Relaxed surfaces of GaInN2 (I-42d)

Miller indices refer to the conventional cell with roughly a = 4.7 Å, c = 9.3 Å. A slab's termination, or an adsorbate's site, needn't be the most stable one. Unless it was free, the lattice is the bulk crystal's, which may come from another functional.

A (110) slab (8 Ga, 8 In and 16 N atoms), relaxed in r2SCAN+rVV10:
32
Lattice="5.7553 0 0 -1.8188 5.4604 0 0 0 26.3647" pbc="T T F"
N 0.129 2.117 7.14
In 5.627 0.095 7.405
N 1.952 4.662 7.384
Ga 1.782 2.829 7.543
N 2.877 1.927 8.84
In -0.905 2.734 8.937
Ga 1.075 5.442 8.931
N -0.772 4.859 9.086
N 2.097 4.868 10.532
In 1.99 2.721 10.678
Ga -1.798 5.45 10.663
N -0.013 1.939 10.769
N -0.918 4.666 12.217
Ga -0.88 2.717 12.332
In 1.085 5.446 12.339
N 3.016 2.133 12.468
N 0.138 2.133 13.897
Ga 1.997 2.717 14.033
In -1.792 5.446 14.026
N 1.959 4.666 14.148
N 2.865 1.939 15.596
In -0.888 2.721 15.686
Ga 1.08 5.45 15.702
N -0.781 4.868 15.833
N 2.105 4.859 17.278
In 1.973 2.734 17.427
Ga -1.802 5.442 17.433
N -0.001 1.927 17.525
Ga 4.66 2.829 18.822
In 2.749 0.095 18.96
N -0.926 4.662 18.981
N 3.007 2.117 19.225

A (102) slab (14 Ga, 14 In and 28 N atoms), relaxed in r2SCAN+rVV10:
56
Lattice="4.7598 0 0 0 13.3344 0 0 0 24.5813" pbc="T T F"
N 1.036 0.013 7.24
N 1.277 3.506 7.159
N 1.415 6.698 7.277
In 2.222 1.691 7.396
N 1.177 9.87 7.368
In 2.203 11.65 7.404
Ga 2.194 5.055 7.558
Ga 2.187 8.344 7.566
In 0.027 3.322 8.917
In 0.005 6.682 8.896
N 3.599 8.465 8.855
Ga 0.012 10.009 8.906
N 3.761 11.669 8.902
Ga 0.033 13.324 8.913
N 3.615 1.535 9.046
N 3.466 4.998 8.994
N 1.216 0.091 10.497
Ga 2.412 1.632 10.624
N 1.395 3.298 10.622
N 1.033 9.976 10.612
In 2.41 11.636 10.612
Ga 2.405 4.967 10.659
N 1.208 6.507 10.733
In 2.393 8.302 10.656
N 3.601 5.056 12.192
N 3.433 1.602 12.291
In 0.039 3.267 12.29
Ga 0.034 6.597 12.291
N 3.779 8.269 12.291
Ga 0.034 9.942 12.291
In 0.039 13.272 12.292
N 3.601 11.483 12.389
N 1.208 10.032 13.848
In 2.393 8.237 13.925
Ga 2.405 11.572 13.922
Ga 2.412 1.572 13.957
In 2.41 4.903 13.97
N 1.033 6.563 13.969
N 1.395 13.241 13.959
N 1.216 3.113 14.084
N 3.615 1.669 15.536
N 3.466 11.541 15.588
Ga 0.033 3.215 15.669
N 3.761 4.87 15.68
Ga 0.012 6.53 15.675
N 3.599 8.074 15.726
In 0.005 9.856 15.686
In 0.027 13.217 15.664
Ga 2.187 8.195 17.015
Ga 2.194 11.484 17.023
In 2.222 1.514 17.185
In 2.203 4.889 17.178
N 1.177 6.669 17.213
N 1.036 3.191 17.341
N 1.415 9.841 17.305
N 1.277 13.033 17.422

A (001) slab (12 Ga, 12 In and 24 N atoms), relaxed in r2SCAN+rVV10 with the first 16 atoms held:
48
Lattice="4.7598 0 0 0 9.5196 0 0 0 27.1786" pbc="T T F"
N 3.57 1.363 11.839
N 1.19 3.397 11.839
N 3.57 6.123 11.839
N 1.19 8.157 11.839
In 0 0 13.006
Ga 2.38 2.38 13.006
In 0 4.76 13.006
Ga 2.38 7.14 13.006
N 1.363 1.19 14.173
N 3.397 3.57 14.173
N 1.363 5.95 14.173
N 3.397 8.33 14.173
Ga 2.38 0 15.34
In 0 2.38 15.34
Ga 2.38 4.76 15.34
In 0 7.14 15.34
N 2.883 0.431 7.422
N 1.885 4.336 7.41
N 2.884 5.192 7.422
N 1.883 9.095 7.412
In 2.378 2.384 8.262
In 2.379 7.143 8.263
Ga 0.001 0 8.36
Ga 0.001 4.76 8.359
N 0.97 1.251 9.49
N 3.791 3.51 9.491
N 0.97 6.011 9.49
N 3.79 8.27 9.491
In 2.38 0 10.63
In 2.38 4.76 10.629
Ga 0 2.38 10.698
Ga 0 7.14 10.698
N 3.602 0.985 16.513
N 1.201 3.729 16.5
N 3.538 5.808 16.514
N 1.175 8.52 16.503
Ga 4.749 4.76 17.618
In 2.414 2.346 17.65
In 2.323 7.199 17.707
Ga 0.031 9.507 17.74
N 3.741 3.568 18.803
N 0.992 5.944 18.82
N 1.093 1.157 18.907
N 3.718 8.345 18.926
Ga 0.361 2.693 19.826
Ga 4.29 6.722 19.788
In 2.328 4.706 20.136
In 2.813 0.415 20.316

A (111) slab (14 Ga, 14 In and 28 N atoms), relaxed in r2SCAN+rVV10 with the first 21 atoms held:
56
Lattice="6.7314 0 0 -3.3657 9.9252 0 0 0 25.1413" pbc="T T F"
N -1.56 7.644 10.567
Ga 0 8.784 10.847
In 3.366 8.784 10.847
N 3.488 4.961 11.128
N -0.122 4.878 11.358
Ga -1.683 6.017 11.639
In 1.683 6.017 11.639
N 1.56 2.194 11.919
N 5.171 2.111 12.15
Ga 0 3.251 12.43
In 3.366 3.251 12.43
N 0.122 9.353 12.711
N 3.243 9.27 12.941
In 1.683 0.484 13.222
Ga 5.049 0.484 13.222
N -1.805 6.586 13.503
N 1.805 6.503 13.733
In 0 7.643 14.013
Ga 3.366 7.643 14.013
N 0.122 3.819 14.294
N 3.243 3.736 14.524
N -1.804 8.986 7.16
N 1.81 8.885 7.496
In -0.018 9.742 7.757
Ga 3.407 9.696 7.88
N 0.122 6.227 8.16
In -1.724 7.126 8.278
N 3.215 6.102 8.371
Ga 1.689 7.198 8.454
N 4.932 3.411 8.868
N 1.82 3.278 9.086
In 0.039 4.369 9.109
Ga 3.35 4.39 9.18
N 0.116 0.624 9.595
N 3.247 0.502 9.822
Ga 1.7 1.658 10.011
In 5.028 1.678 9.996
N 1.566 7.764 10.417
Ga 1.699 4.883 14.776
In 5.013 4.882 14.772
N 4.926 1.018 15.157
N 1.821 0.977 15.388
In -0.005 2.105 15.593
Ga 3.39 2.112 15.638
N 3.514 8.201 15.907
Ga -1.653 9.19 16.108
N -0.081 8.148 16.256
In 1.746 9.277 16.478
N 1.588 5.483 16.705
Ga -0.048 6.356 16.905
N -1.673 5.436 17.012
N 3.507 2.642 17.509
In 3.271 6.717 17.58
N -0.108 2.627 17.701
Ga 5.068 3.618 17.657
In 1.705 3.601 17.769
